Relaxed surfaces of Hf2V3Co (P63/mmc)

Miller indices refer to the conventional cell with roughly a = 5.1 Å, c = 8.2 Å. A slab's termination, or an adsorbate's site, needn't be the most stable one. Unless it was free, the lattice is the bulk crystal's, which may come from another functional.

A (11-22) slab (10 Co, 20 Hf and 30 V atoms, net moment 9 μB), relaxed in r2SCAN:
60
Lattice="8.856 0 0 0 9.6552 0 0 0 25.843" pbc="T T F"
V 1.282 5.272 7.589
Hf 7.29 1.694 8.372
V 3.633 4.464 8.376
Hf 6.135 6.564 8.368
V 0.678 9.058 8.396
V 5.131 9.385 8.6
V 8.141 4.385 8.688
Co 0.052 6.762 8.817
Co 4.388 1.956 8.882
Hf 1.443 2.446 8.869
Hf 3.047 7.21 8.934
V 5.837 3.877 9.658
V 7.441 8.749 9.721
Hf 2.912 0.266 10.507
Hf 1.499 5.087 10.506
V 5.218 8.018 10.641
Co 0.006 0.72 10.708
V 8.088 3.149 10.709
V 3.643 3.152 10.748
Co 4.437 5.562 10.726
V 0.789 7.95 10.774
Hf 5.879 1.165 11.015
Hf 7.387 5.989 11.034
V 1.524 2.481 11.841
V 2.958 7.32 11.85
Hf 5.891 3.829 12.663
Hf 7.384 8.661 12.658
V 8.135 1.851 12.887
Co 0 4.24 12.922
V 5.164 6.68 12.879
Co 4.428 9.067 12.922
V 3.692 1.8 12.964
V 0.721 6.629 12.956
Hf 2.965 4.651 13.18
Hf 1.472 9.474 13.185
V 5.898 1.16 13.993
V 7.332 5.999 14.002
Hf 1.469 2.491 14.809
Hf 2.976 7.315 14.828
V 8.067 0.53 15.069
Co 4.419 2.918 15.117
V 0.768 5.331 15.134
V 5.213 5.328 15.095
Co 8.85 7.759 15.135
V 3.638 0.462 15.202
Hf 7.357 3.393 15.337
Hf 5.944 8.214 15.336
V 1.415 9.386 16.122
V 3.019 4.602 16.185
Hf 5.809 1.27 16.909
Co 8.804 1.717 17.026
Hf 7.413 6.034 16.974
Co 4.468 6.524 16.961
V 0.715 4.095 17.155
V 3.725 8.75 17.243
V 8.178 9.076 17.447
Hf 2.721 1.916 17.475
V 5.223 4.016 17.467
Hf 1.566 6.786 17.471
V 7.574 3.208 18.254

A (10-13) slab (10 Co, 20 Hf and 30 V atoms, net moment 11.1 μB), relaxed in r2SCAN with the first 19 atoms held:
60
Lattice="5.113 0 0 2.5565 15.6059 0 0 0 26.4192" pbc="T T F"
V 3.824 13.545 11.176
V 6.402 13.545 11.176
Hf 2.557 0.639 11.349
V 5.113 4.491 11.948
Co 2.557 8.068 12.148
V 5.113 11.644 12.348
Hf 2.557 15.496 12.947
V 1.289 2.59 13.119
V 3.824 2.59 13.119
Hf 2.557 5.301 13.285
Hf 5.113 7.065 13.334
Co 5.113 13.986 13.31
V 3.846 9.776 13.5
V 6.38 9.776 13.5
Hf 2.557 12.476 13.673
V 2.557 0.722 14.271
Co 5.113 4.298 14.472
V 2.557 7.875 14.672
Hf 5.113 11.727 15.27
V 2.557 3.877 7.714
Co 2.557 15.398 7.781
Hf 5.113 7.365 8.368
V 3.858 10.159 8.491
V 6.368 10.159 8.491
Hf 2.557 12.82 8.744
Hf 5.113 14.615 8.749
Co 2.557 5.873 8.773
V 1.334 1.741 8.853
V 3.779 1.741 8.853
Hf 5.113 4.387 9.076
V 2.557 8.279 9.544
Co 5.113 11.863 9.763
V 2.557 15.404 10.013
Hf 2.557 3.647 10.64
V 1.245 6.377 10.78
V 3.868 6.377 10.78
Hf 5.113 9.057 10.92
Co 5.113 2.154 10.985
Hf 2.557 10.828 10.987
V 3.819 14.413 15.461
V 6.407 14.413 15.461
Hf 5.113 1.543 15.62
Co 2.557 10.217 15.623
Hf 2.557 3.313 15.703
V 1.313 5.999 15.838
V 3.8 5.999 15.838
Hf 5.113 8.728 15.981
V 2.557 12.587 16.606
Co 2.557 0.514 16.82
V 5.113 4.093 17.051
Hf 2.557 7.986 17.535
Co 5.113 6.497 17.848
V 3.864 10.649 17.768
V 6.362 10.649 17.768
Hf 5.113 13.423 17.762
Hf 2.557 15.195 17.844
V 1.309 2.214 18.115
V 3.804 2.214 18.115
Hf 2.557 5.003 18.249
V 5.113 8.478 18.9

A (11-20) slab (10 Co, 20 Hf and 30 V atoms, net moment 0.9 μB), relaxed in r2SCAN:
60
Lattice="8.1902 0 0 0 8.856 0 0 0 27.7609" pbc="T T F"
V 2.048 3.831 7.552
V 6.143 5.025 7.552
V 2.048 1.419 8.758
Hf 4.557 2.94 8.788
Hf 7.728 2.94 8.788
Hf 0.462 5.916 8.788
Hf 3.633 5.916 8.788
V 6.143 7.437 8.758
Co 0 0 9.115
Co 4.095 0 9.115
V 2.048 3.678 9.935
V 6.143 5.178 9.935
V 6.143 0.769 10.115
V 2.048 8.087 10.115
Hf 0.495 1.501 11.336
Hf 3.6 1.501 11.336
V 6.143 2.964 11.29
Co 0 4.428 11.298
Co 4.095 4.428 11.298
V 2.048 5.892 11.29
Hf 4.59 7.355 11.336
Hf 7.695 7.355 11.336
V 6.143 0.748 12.633
V 2.048 3.708 12.59
V 6.143 5.148 12.59
V 2.048 8.108 12.633
Co 0 0 13.88
Co 4.095 0 13.88
V 2.048 1.525 13.88
Hf 4.58 2.969 13.88
Hf 7.706 2.969 13.88
Hf 0.485 5.887 13.88
Hf 3.611 5.887 13.88
V 6.143 7.331 13.88
V 6.143 0.748 15.128
V 2.048 8.108 15.128
V 2.048 3.708 15.17
V 6.143 5.148 15.17
Hf 0.495 1.501 16.425
Hf 3.6 1.501 16.425
Hf 4.59 7.355 16.425
Hf 7.695 7.355 16.425
V 6.143 2.964 16.471
Co 0 4.428 16.462
Co 4.095 4.428 16.462
V 2.048 5.892 16.471
V 6.143 0.769 17.646
V 2.048 8.087 17.646
V 2.048 3.678 17.826
V 6.143 5.178 17.826
Co 0 0 18.646
Co 4.095 0 18.646
V 2.048 1.419 19.003
Hf 4.557 2.94 18.973
Hf 7.728 2.94 18.973
Hf 0.462 5.916 18.973
Hf 3.633 5.916 18.973
V 6.143 7.437 19.003
V 2.048 3.831 20.209
V 6.143 5.025 20.209

A (20-21) slab (10 Co, 20 Hf and 30 V atoms, net moment 8.3 μB), relaxed in r2SCAN with the first 20 atoms held:
60
Lattice="5.113 0 0 2.5565 16.9683 0 0 0 25.204" pbc="T T F"
Co 5.113 15.813 10.706
V 2.557 5.163 10.872
Hf 2.557 11.008 10.936
V 3.824 13.642 10.89
V 6.402 13.642 10.89
Hf 5.113 6.669 11.292
Co 2.557 2.798 11.775
Hf 2.557 15.894 12.257
Hf 5.113 11.556 12.613
V 2.557 0.433 12.677
V 3.846 8.922 12.659
V 6.38 8.922 12.659
Co 2.557 6.751 12.843
V 1.267 4.58 13.027
V 3.846 4.58 13.027
V 2.557 13.069 13.009
Hf 5.113 1.946 13.073
Hf 5.113 14.576 13.429
Co 2.557 10.704 13.912
Hf 5.113 6.832 14.394
Co 5.113 3.898 7.9
Hf 2.557 0.021 8.184
V 3.849 10.1 8.398
V 6.377 10.1 8.398
Hf 2.557 12.694 8.445
V 5.113 1.58 8.532
V 5.113 14.107 8.671
V 1.29 5.794 8.759
V 3.823 5.794 8.759
Hf 2.557 3.078 8.854
Co 5.113 7.861 8.931
Hf 2.557 15.679 9.24
Co 5.113 11.861 9.61
Hf 2.557 8.014 10.105
V 1.262 1.02 10.516
V 3.851 1.02 10.516
Hf 5.113 3.674 10.483
V 5.113 9.489 10.55
Hf 2.557 2.483 14.784
V 3.852 16.822 14.821
V 6.374 16.822 14.821
V 2.557 8.311 14.895
Co 2.557 14.668 14.971
V 5.113 3.994 15.126
Hf 5.113 9.85 15.18
V 3.853 12.488 15.179
V 6.373 12.488 15.179
Hf 2.557 5.477 15.631
Co 5.113 1.631 16.085
Hf 5.113 14.794 16.435
Co 5.113 5.555 16.74
Hf 2.557 10.45 16.782
V 1.242 7.778 16.944
V 3.871 7.778 16.944
V 2.557 16.356 17.035
Hf 2.557 0.792 17.263
V 1.263 3.373 17.302
V 3.85 3.373 17.302
V 5.113 11.935 17.261
Hf 2.557 13.48 17.486

A (10-10) slab (6 Co, 12 Hf and 18 V atoms, net moment 10.3 μB), relaxed in r2SCAN:
36
Lattice="5.113 0 0 0 8.1902 0 0 0 26.8329" pbc="T T F"
V 2.557 6.143 7.5
Hf 0 4.619 7.622
Hf 0 7.666 7.622
V 1.186 2.048 8.284
V 3.927 2.048 8.284
Co 2.557 0.051 8.988
Co 2.557 4.044 8.988
V 1.251 6.143 9.695
V 3.862 6.143 9.695
V 2.557 2.048 10.443
Hf 0 0.497 10.46
Hf 0 3.598 10.46
Hf 2.557 4.576 11.939
V 0 6.143 11.913
Hf 2.557 7.71 11.939
V 1.292 2.048 12.685
V 3.821 2.048 12.685
Co 0 0 13.416
Co 0 4.095 13.416
V 1.292 6.143 14.148
V 3.821 6.143 14.148
Hf 2.557 0.481 14.894
V 0 2.048 14.92
Hf 2.557 3.614 14.894
Hf 0 4.592 16.373
V 2.557 6.143 16.39
Hf 0 7.693 16.373
V 1.251 2.048 17.138
V 3.862 2.048 17.138
Co 2.557 4.146 17.845
Co 2.557 8.139 17.845
V 1.186 6.143 18.549
V 3.927 6.143 18.549
Hf 0 0.524 19.211
Hf 0 3.571 19.211
V 2.557 2.048 19.333

A (11-22) slab (10 Co, 20 Hf and 30 V atoms, net moment 2.6 μB), relaxed in r2SCAN with the first 22 atoms held:
60
Lattice="8.856 0 0 0 9.6552 0 0 0 25.0148" pbc="T T F"
V 5.916 1.149 11.009
V 7.368 5.977 11.009
Hf 1.476 2.476 11.837
Hf 2.952 7.303 11.837
V 3.684 0.466 12.102
V 8.112 0.478 12.084
Co 4.428 2.886 12.093
V 0.744 5.294 12.102
V 5.172 5.306 12.084
Co 0 7.714 12.093
Hf 7.38 3.296 12.349
Hf 5.904 8.124 12.349
V 2.94 4.623 13.178
V 1.488 9.45 13.178
Hf 5.904 1.122 14.006
Hf 7.38 5.95 14.006
Co 0 1.532 14.262
V 5.172 3.94 14.271
V 0.744 3.952 14.253
Co 4.428 6.36 14.262
V 3.684 8.779 14.253
V 8.112 8.768 14.271
Hf 2.875 0.34 7.583
V 8.116 2.914 7.57
Hf 1.553 5.168 7.583
V 5.168 7.742 7.57
V 3.791 3.178 7.748
V 0.637 8.005 7.748
Co 8.814 0.591 8.012
Co 4.47 5.419 8.012
Hf 5.831 0.985 8.132
Hf 7.453 5.812 8.132
V 1.47 2.504 8.831
V 2.958 7.332 8.831
Hf 5.929 3.738 9.679
Hf 7.355 8.566 9.679
V 3.666 1.831 9.845
V 0.762 6.658 9.845
V 8.075 1.792 9.915
Co 0.005 4.204 9.88
V 5.209 6.619 9.915
Co 4.423 9.032 9.88
Hf 2.959 4.649 10.2
Hf 1.469 9.477 10.2
Hf 2.909 1.987 14.532
Hf 1.519 6.815 14.532
V 7.421 3.268 15.343
V 5.863 8.095 15.343
Co 4.448 0.282 16.23
Hf 2.983 4.598 16.157
Co 8.836 5.11 16.23
Hf 1.445 9.425 16.157
V 5.175 2.683 16.347
V 8.109 7.511 16.347
Hf 7.314 0.61 16.611
V 0.785 2.672 16.617
Hf 5.97 5.437 16.611
V 3.643 7.499 16.617
V 3.152 1.76 17.448
V 1.276 6.587 17.448

A (10-12) slab (8 Co, 16 Hf and 24 V atoms, net moment 8.7 μB), relaxed in r2SCAN:
48
Lattice="5.113 0 0 0 12.0627 0 0 0 26.7336" pbc="T T F"
Hf 0 2.997 7.665
V 1.289 0.412 7.876
V 3.824 0.412 7.876
V 0 6.067 8.348
Hf 2.557 9.709 8.293
Co 2.557 2.309 8.903
Co 0 8.321 8.979
V 0 10.818 9.278
Hf 2.557 6.916 9.556
V 1.236 4.258 9.824
V 3.877 4.258 9.824
Hf 0 1.538 10.218
Hf 2.557 11.837 10.472
V 1.314 9.174 10.848
V 3.799 9.174 10.848
Hf 0 6.479 11.23
V 2.557 2.615 11.37
Co 2.557 5.068 11.85
Co 0 11.099 11.86
V 2.557 7.543 12.37
Hf 0 3.672 12.502
V 1.296 0.987 12.846
V 3.817 0.987 12.846
Hf 2.557 10.367 13.215
Hf 0 8.626 13.518
V 1.261 5.943 13.888
V 3.852 5.943 13.888
Hf 2.557 3.258 14.232
V 0 11.449 14.363
Co 0 1.862 14.884
Co 2.557 7.894 14.874
V 0 4.315 15.364
Hf 2.557 0.451 15.504
V 1.242 9.819 15.886
V 3.871 9.819 15.886
Hf 0 7.156 16.261
Hf 2.557 5.392 16.515
V 1.321 2.672 16.91
V 3.792 2.672 16.91
Hf 0 0.014 17.177
V 2.557 8.175 17.455
Co 0 4.621 17.83
Co 2.557 10.672 17.755
V 2.557 0.863 18.386
Hf 0 9.284 18.44
V 1.267 6.518 18.857
V 3.846 6.518 18.857
Hf 2.557 3.933 19.069

A (10-11) slab (6 Co, 12 Hf and 18 V atoms, net moment 3.1 μB), relaxed in r2SCAN with the first 12 atoms held:
36
Lattice="5.113 0 0 2.5565 9.3105 0 0 0 26.0363" pbc="T T F"
Hf 5.113 0.369 11.395
V 1.267 2.944 11.955
V 3.846 2.944 11.955
Co 2.557 5.099 12.274
V 3.846 7.254 12.593
V 6.38 7.254 12.593
Hf 2.557 0.518 13.153
Hf 5.113 4.822 13.803
V 5.113 1.9 13.886
Co 2.557 8.701 14.222
Hf 2.557 3.27 14.641
V 2.557 6.192 14.557
Hf 2.557 2.364 7.765
V 3.936 4.981 8.119
V 6.29 4.981 8.119
V 3.814 9.273 8.598
V 6.412 9.273 8.598
Co 5.113 7.103 8.706
Hf 5.113 2.633 9.32
V 2.557 4.084 9.948
Hf 2.557 6.95 9.864
Co 2.557 1.481 10.32
V 5.113 8.35 10.656
Hf 5.113 5.358 10.765
Hf 5.113 7.577 15.269
V 1.286 0.83 15.864
V 3.827 0.83 15.864
Co 5.113 3.016 16.178
V 3.816 5.177 16.453
V 6.41 5.177 16.453
Hf 2.557 7.738 17.052
Hf 2.557 2.703 17.649
V 5.113 9.138 17.739
Co 5.113 6.698 17.774
Hf 5.113 1.163 18.443
V 5.113 4.01 18.354

A (11-23) slab (12 Co, 24 Hf and 36 V atoms, net moment 6.8 μB), relaxed in r2SCAN with the first 29 atoms held:
72
Lattice="8.856 0 0 4.428 11.2205 0 0 0 26.1885" pbc="T T F"
Hf 2.952 6.331 11.088
V 5.916 2.736 11.224
V 5.172 8.339 11.232
V 9.6 8.354 11.216
Hf 7.38 10.362 11.36
Co 4.428 10.715 11.691
Hf 10.332 11.068 12.021
V 8.112 1.87 12.149
V 3.684 1.855 12.165
V 7.368 7.473 12.157
Hf 10.332 3.878 12.293
Co 4.428 4.231 12.624
Hf 7.38 4.584 12.954
V 1.488 0.989 13.09
V 5.172 6.606 13.082
V 9.6 6.592 13.098
Hf 11.808 8.614 13.226
Co 8.856 8.967 13.557
Hf 5.904 9.32 13.887
V 3.684 0.122 14.015
V 8.112 0.108 14.031
V 2.94 5.725 14.023
Hf 5.904 2.13 14.159
Co 8.856 2.483 14.49
Hf 2.952 2.836 14.82
V 9.6 4.859 14.948
V 5.172 4.844 14.964
V 10.344 10.462 14.956
Hf 7.38 6.867 15.092
V 0.61 0.736 7.505
Hf 2.669 2.825 7.703
Co 8.739 2.766 8.249
V 7.931 5.282 8.309
Hf 5.772 3.058 8.432
V 3.813 5.36 8.449
V 7.401 11.21 8.489
Hf 10.318 7.311 8.649
Co 4.449 7.569 9.15
Hf 7.361 8.063 9.25
V 5.236 10.119 9.288
V 10.256 4.528 9.366
V 9.567 10.022 9.398
Hf 7.396 0.778 9.561
Co 4.412 1.208 9.789
Hf 1.452 1.608 10.193
V 3.639 3.633 10.208
V 8.041 3.572 10.264
V 11.797 9.172 10.283
Hf 5.915 5.559 10.437
Co 8.829 5.984 10.728
Co 4.417 7.216 15.451
Hf 10.356 7.638 15.78
V 7.398 3.982 15.875
V 8.076 9.591 15.938
V 12.473 9.63 15.897
Hf 1.429 0.413 15.997
Co 4.409 0.739 16.429
Hf 7.345 1.125 16.645
V 5.174 3.127 16.8
V 5.82 8.656 16.761
V 9.603 3.134 16.917
Hf 2.981 5.172 16.925
Co 8.919 5.625 17.074
Hf 6.025 5.787 17.552
V 8.132 7.931 17.676
V 2.93 2.023 17.772
Hf 10.256 9.9 17.827
V 3.623 7.924 17.967
Co 4.365 10.333 18.027
Hf 7.142 10.422 18.475
V 10.122 6.916 18.619
V 0.571 1.167 18.661

A (10-11) slab (12 Co, 24 Hf and 36 V atoms, net moment 3.1 μB), relaxed in r2SCAN:
72
Lattice="9.6552 0 0 -2.7077 9.861 0 0 0 26.6855" pbc="T T F"
Co 3.49 0.833 7.789
V 1.152 0.315 7.92
V -0.163 5.29 7.85
Hf 7.67 0.23 8.1
Hf 6.301 5 8.101
Hf 1.727 3.028 8.629
Hf 0.36 8.051 8.64
V 4.612 2.622 9.109
V 3.733 5.015 9.147
V 3.275 7.573 9.059
V 5.132 0.09 9.202
V 8.551 3.71 9.552
Co 5.485 6.894 9.612
V 7.2 8.628 9.579
Co 6.819 1.964 9.661
V -0.187 1.262 9.836
V -1.562 6.18 9.757
Hf 2.54 0.639 10.344
Hf 1.163 5.574 10.322
V 3.207 3.522 11.038
Hf 5.999 4.328 10.981
Hf 4.656 9.254 10.976
V 1.874 8.444 11.056
Co 0.736 2.842 11.387
Co -0.614 7.775 11.379
V 8.008 2.211 11.735
V 6.669 7.129 11.729
Hf 5.165 1.425 11.831
Hf 3.817 6.351 11.812
Hf -1.008 5.016 12.437
Hf 0.35 0.066 12.464
V 2.492 2.01 13
V 1.808 4.491 13.01
V 1.14 6.933 12.998
V 0.463 9.404 13.02
Co 4.227 3.822 13.337
Co 2.899 8.739 13.349
V 7.342 0.69 13.686
V 6.663 3.157 13.665
V 5.986 5.628 13.687
V 5.318 8.071 13.675
Hf -0.172 2.634 14.222
Hf -1.521 7.545 14.249
Hf 4.669 1.275 14.855
Hf 3.309 6.21 14.874
V 1.826 0.489 14.951
V 0.457 5.433 14.956
Co 7.74 4.787 15.306
Co 6.389 9.719 15.299
V 5.252 4.117 15.63
V 3.919 9.039 15.647
Hf 2.469 3.307 15.71
Hf 1.127 8.233 15.705
Hf 7.293 2.061 16.342
Hf 5.963 6.987 16.364
V 0.365 1.438 16.849
V -0.967 6.382 16.929
Co 3.014 0.737 17.025
V -0.075 3.933 17.106
Co 1.641 5.667 17.074
V -1.425 8.851 17.134
V 4.702 2.61 17.484
V 3.393 7.546 17.538
V 5.221 0.078 17.577
V 3.851 4.988 17.627
Hf 6.766 4.511 18.045
Hf 5.399 9.533 18.057
Hf 2.163 2.47 18.585
Hf 0.825 7.561 18.585
V 8.681 2.385 18.765
V 7.289 7.271 18.835
Co 6.343 1.867 18.897

A (10-14) slab (12 Co, 24 Hf and 36 V atoms, net moment 13.1 μB), relaxed in r2SCAN with the first 30 atoms held:
72
Lattice="5.113 0 0 0 19.5139 0 0 0 26.3315" pbc="T T F"
V 1.289 4.972 11.085
V 3.824 4.972 11.085
Hf 0 10.718 11.217
Co 2.557 9.175 11.398
Co 2.557 18.932 11.398
Hf 0 7.633 11.578
V 1.289 13.378 11.71
V 3.824 13.378 11.71
V 0 2.946 12.022
Hf 2.557 16.05 12.198
Hf 0 17.796 12.456
V 2.557 11.386 12.631
V 1.267 0.953 12.944
V 3.846 0.953 12.944
Hf 2.557 6.699 13.075
Co 0 5.156 13.256
Co 0 14.913 13.256
Hf 2.557 3.614 13.437
V 1.267 9.359 13.568
V 3.846 9.359 13.568
V 2.557 18.441 13.881
Hf 0 12.031 14.056
Hf 2.557 13.776 14.314
V 0 7.367 14.49
V 1.289 16.448 14.802
V 3.824 16.448 14.802
Hf 0 2.68 14.934
Co 2.557 1.137 15.115
Co 2.557 10.894 15.115
Hf 0 19.108 15.295
Hf 0 18.653 7.628
Co 2.557 16.974 7.891
V 1.246 1.899 8.037
V 3.867 1.899 8.037
Hf 0 15.535 8.045
V 0 11.34 8.345
Hf 2.557 4.485 8.623
Hf 0 6.236 8.915
V 2.557 19.428 8.9
V 1.254 9.002 9.209
V 3.859 9.002 9.209
Hf 2.557 14.692 9.435
Co 0 3.436 9.522
Co 0 13.203 9.567
Hf 2.557 11.618 9.757
V 1.244 17.347 9.822
V 3.869 17.347 9.822
V 2.557 6.936 10.153
Hf 0 0.527 10.301
Hf 2.557 2.287 10.591
V 0 15.397 10.808
V 1.285 5.334 15.426
V 3.828 5.334 15.426
V 0 14.411 15.754
Hf 2.557 8.024 15.926
Hf 0 9.787 16.195
V 2.557 3.337 16.357
V 1.282 12.502 16.648
V 3.831 12.502 16.648
Hf 2.557 18.191 16.749
Co 0 16.679 16.867
Co 0 6.831 17.017
Hf 2.557 15.155 17.087
V 1.215 1.269 17.279
V 3.898 1.269 17.279
Hf 0 3.95 17.721
V 2.557 10.346 17.657
Hf 2.557 5.699 17.94
V 0 18.532 18.167
V 1.306 8.268 18.418
V 3.807 8.268 18.418
Co 2.557 3.06 18.581

A (10-14) slab (12 Co, 24 Hf and 36 V atoms, net moment 17 μB), relaxed in r2SCAN with the first 27 atoms held:
72
Lattice="5.113 0 0 0 19.5139 0 0 0 26.0191" pbc="T T F"
V 1.289 4.972 11.085
V 3.824 4.972 11.085
Hf 0 10.718 11.217
Co 2.557 9.175 11.398
Co 2.557 18.932 11.398
Hf 0 7.633 11.578
V 1.289 13.378 11.71
V 3.824 13.378 11.71
V 0 2.946 12.022
Hf 2.557 16.05 12.198
Hf 0 17.796 12.456
V 2.557 11.386 12.631
V 1.267 0.953 12.944
V 3.846 0.953 12.944
Hf 2.557 6.699 13.075
Co 0 5.156 13.256
Co 0 14.913 13.256
Hf 2.557 3.614 13.437
V 1.267 9.359 13.568
V 3.846 9.359 13.568
V 2.557 18.441 13.881
Hf 0 12.031 14.056
Hf 2.557 13.776 14.314
V 0 7.367 14.49
V 1.289 16.448 14.802
V 3.824 16.448 14.802
Hf 0 2.68 14.934
Hf 0 18.649 7.635
Co 2.557 7.194 7.928
Co 2.557 16.975 7.897
V 1.258 1.907 8.025
V 3.855 1.907 8.025
Hf 0 15.549 8.046
V 0 11.326 8.343
Hf 2.557 4.53 8.584
Hf 0 6.318 8.805
V 2.557 19.435 8.888
V 1.232 9.029 9.218
V 3.881 9.029 9.218
Hf 2.557 14.701 9.433
Co 0 3.467 9.485
Co 0 13.216 9.563
Hf 2.557 11.627 9.745
V 1.244 17.36 9.832
V 3.869 17.36 9.832
V 2.557 6.961 10.146
Hf 0 0.535 10.31
Hf 2.557 2.299 10.579
V 0 15.396 10.81
Co 2.557 1.139 15.105
Co 2.557 10.93 15.14
Hf 0 19.136 15.276
V 1.295 5.305 15.436
V 3.818 5.305 15.436
V 0 14.41 15.761
Hf 2.557 7.988 15.909
Hf 0 9.794 16.172
V 2.557 3.34 16.345
V 1.254 12.553 16.712
V 3.859 12.553 16.712
Hf 2.557 18.233 16.726
Co 0 16.716 16.863
Co 0 6.763 16.982
Hf 2.557 15.23 17.089
V 1.252 1.309 17.308
V 3.861 1.309 17.308
V 2.557 10.428 17.378
Hf 0 4.027 17.62
Hf 2.557 5.749 17.892
V 0 18.544 18.157
V 1.28 8.292 18.393
V 3.833 8.292 18.393

A (10-10) slab (12 Co, 24 Hf and 36 V atoms, net moment 12.1 μB), relaxed in r2SCAN:
72
Lattice="8.1902 0 0 0 10.226 0 0 0 28.284" pbc="T T F"
Co 0.043 10.155 7.821
Co 4.052 10.155 7.821
V 6.143 1.17 8.322
V 6.143 3.816 8.319
V 6.143 6.473 8.256
V 6.143 8.996 8.345
V 2.048 5.124 8.897
Hf 0.504 2.49 9.045
Hf 3.591 2.49 9.045
Hf 0.482 7.745 8.994
Hf 3.613 7.745 8.994
V 2.048 0.004 9.054
V 6.143 2.559 10.394
Hf 4.576 5.123 10.438
Hf 7.71 5.123 10.438
V 6.143 7.652 10.409
Hf 4.588 10.221 10.53
Hf 7.697 10.221 10.53
V 2.048 3.856 11.095
V 2.048 6.391 11.084
V 2.048 1.267 11.202
V 2.048 8.938 11.203
Co 0.002 2.559 11.936
Co 4.093 2.559 11.936
Co 4.099 7.669 11.926
Co 8.187 7.669 11.926
V 6.143 1.3 12.71
V 6.143 3.842 12.669
V 6.143 6.363 12.654
V 6.143 8.946 12.697
Hf 0.482 0.01 13.433
Hf 3.614 0.01 13.433
V 2.048 2.562 13.398
Hf 0.487 5.103 13.366
Hf 3.608 5.103 13.366
V 2.048 7.662 13.388
V 6.143 0.007 14.896
Hf 4.582 2.566 14.918
Hf 7.703 2.566 14.918
V 6.143 5.108 14.886
Hf 4.577 7.659 14.851
Hf 7.709 7.659 14.851
V 2.048 1.306 15.63
V 2.048 3.827 15.615
V 2.048 6.369 15.574
V 2.048 8.95 15.587
Co 4.097 5.111 16.348
Co 8.188 5.111 16.348
Co 0.004 0 16.358
Co 4.092 0 16.358
V 6.143 6.402 17.082
V 6.143 8.957 17.081
V 6.143 1.279 17.2
V 6.143 3.813 17.189
Hf 0.481 2.546 17.846
Hf 3.614 2.546 17.846
Hf 0.493 7.674 17.754
Hf 3.602 7.674 17.754
V 2.048 0.018 17.875
V 2.048 5.111 17.89
Hf 4.599 5.179 19.239
Hf 7.686 5.179 19.239
V 6.143 7.665 19.23
Hf 4.577 10.15 19.29
Hf 7.708 10.15 19.29
V 6.143 2.546 19.387
V 2.048 8.9 19.939
V 2.048 1.196 20.028
V 2.048 3.854 19.965
V 2.048 6.499 19.962
Co 4.138 7.74 20.463
Co 8.147 7.74 20.463

A (11-21) slab (10 Co, 20 Hf and 30 V atoms, net moment 0.8 μB), relaxed in r2SCAN with the first 21 atoms held:
60
Lattice="8.856 0 0 4.428 8.5799 0 0 0 27.1916" pbc="T T F"
Hf 5.904 5.833 11.627
Co 8.856 6.295 11.771
Hf 11.808 6.756 11.915
V 3.684 3.962 12.37
V 8.112 3.956 12.391
V 7.368 8.249 12.381
Hf 7.38 1.162 12.847
Co 4.428 1.624 12.991
Hf 1.476 2.085 13.135
V 5.916 3.578 13.601
V 5.172 7.872 13.591
V 9.6 7.865 13.611
Hf 10.332 5.071 14.067
Co 4.428 5.533 14.211
Hf 7.38 5.994 14.355
V 3.684 3.194 14.831
V 8.112 3.201 14.811
V 11.796 7.487 14.821
Hf 2.952 0.401 15.287
Co 8.856 0.862 15.431
Hf 5.904 1.324 15.575
V 2.984 1.251 7.498
V 8.22 5.557 7.567
Hf 7.184 2.768 8.02
Co 4.318 3.057 8.448
Hf 10.188 3.481 8.413
V 0.651 0.634 8.538
V 5.789 5.239 8.672
V 5.133 0.795 8.772
Hf 10.443 6.594 9.176
Hf 7.376 7.566 9.45
Co 4.432 7.022 9.563
V 8.058 4.792 9.827
V 7.379 0.508 9.933
V 3.638 4.652 9.967
Hf 2.911 1.869 10.425
Co 8.815 2.383 10.527
Hf 5.889 2.87 10.714
V 5.18 0.008 11.12
V 0.73 0.046 11.15
V 10.31 4.37 11.155
V 10.295 2.792 16.042
V 5.18 7.123 16.137
V 9.597 7.112 16.071
Hf 5.892 4.291 16.489
Co 8.825 4.788 16.683
Hf 2.91 5.283 16.735
V 3.608 2.508 17.19
V 7.374 6.66 17.266
V 8.072 2.382 17.41
Co 4.464 0.168 17.64
Hf 11.832 8.235 17.691
Hf 1.589 0.554 18.026
V 5.748 1.94 18.508
V 5.048 6.269 18.5
Co 4.37 4.06 18.724
V 9.504 6.554 18.652
Hf 10.291 3.673 18.797
Hf 7.321 4.466 19.126
V 8.307 1.71 19.653

A (11-23) slab (12 Co, 24 Hf and 36 V atoms, net moment 11.4 μB), relaxed in r2SCAN with the first 26 atoms held:
72
Lattice="8.856 0 0 4.428 11.2205 0 0 0 25.8659" pbc="T T F"
Hf 7.38 10.362 10.902
Co 4.428 10.715 11.232
Hf 10.332 11.068 11.563
V 3.684 1.855 11.707
V 8.112 1.87 11.691
V 7.368 7.473 11.699
Hf 10.332 3.878 11.835
Co 4.428 4.231 12.165
Hf 7.38 4.584 12.496
V 1.488 0.989 12.632
V 5.172 6.606 12.624
V 9.6 6.592 12.64
Hf 11.808 8.614 12.768
Co 8.856 8.967 13.098
Hf 5.904 9.32 13.429
V 3.684 0.122 13.557
V 8.112 0.108 13.573
V 2.94 5.725 13.565
Hf 5.904 2.13 13.701
Co 8.856 2.483 14.031
Hf 2.952 2.836 14.362
V 5.172 4.844 14.506
V 9.6 4.859 14.49
V 10.344 10.462 14.498
Hf 7.38 6.867 14.634
Co 4.428 7.22 14.964
Co 8.624 2.643 7.788
V 7.893 5.222 7.885
V 3.872 5.468 8.006
V 7.58 11.122 8.049
Hf 5.684 3.002 8.066
Hf 10.301 7.318 8.217
Co 4.448 7.577 8.71
V 5.257 10.135 8.718
V 10.295 4.505 8.848
Hf 7.339 8.101 8.782
V 9.552 9.992 8.949
Hf 7.381 0.779 9.109
Co 4.471 1.152 9.458
Hf 1.491 1.604 9.68
V 8.068 3.551 9.784
V 3.649 3.67 9.779
V 11.834 9.182 9.821
Hf 5.918 5.545 9.99
Co 8.837 5.972 10.259
Hf 2.949 6.323 10.639
V 9.585 8.368 10.748
V 5.928 2.719 10.819
V 5.213 8.371 10.77
Hf 10.35 7.593 15.317
V 7.351 3.985 15.389
V 12.509 9.567 15.424
V 8.132 9.574 15.459
Hf 1.499 0.37 15.555
Co 4.45 0.756 15.965
Hf 7.396 1.148 16.2
V 9.652 3.002 16.343
V 5.209 3.187 16.384
V 5.897 8.729 16.361
Hf 2.915 5.135 16.454
Co 8.823 5.565 16.718
Hf 5.901 5.879 17.074
V 8.145 7.901 17.262
V 2.924 2.28 17.374
Hf 10.406 9.781 17.448
V 3.63 7.794 17.45
Co 4.453 10.311 17.493
Hf 7.433 10.633 17.982
V 5.37 1.387 18.139
Hf 7.749 3.688 18.082
V 0.568 1.209 18.168
V 10.142 6.832 18.163
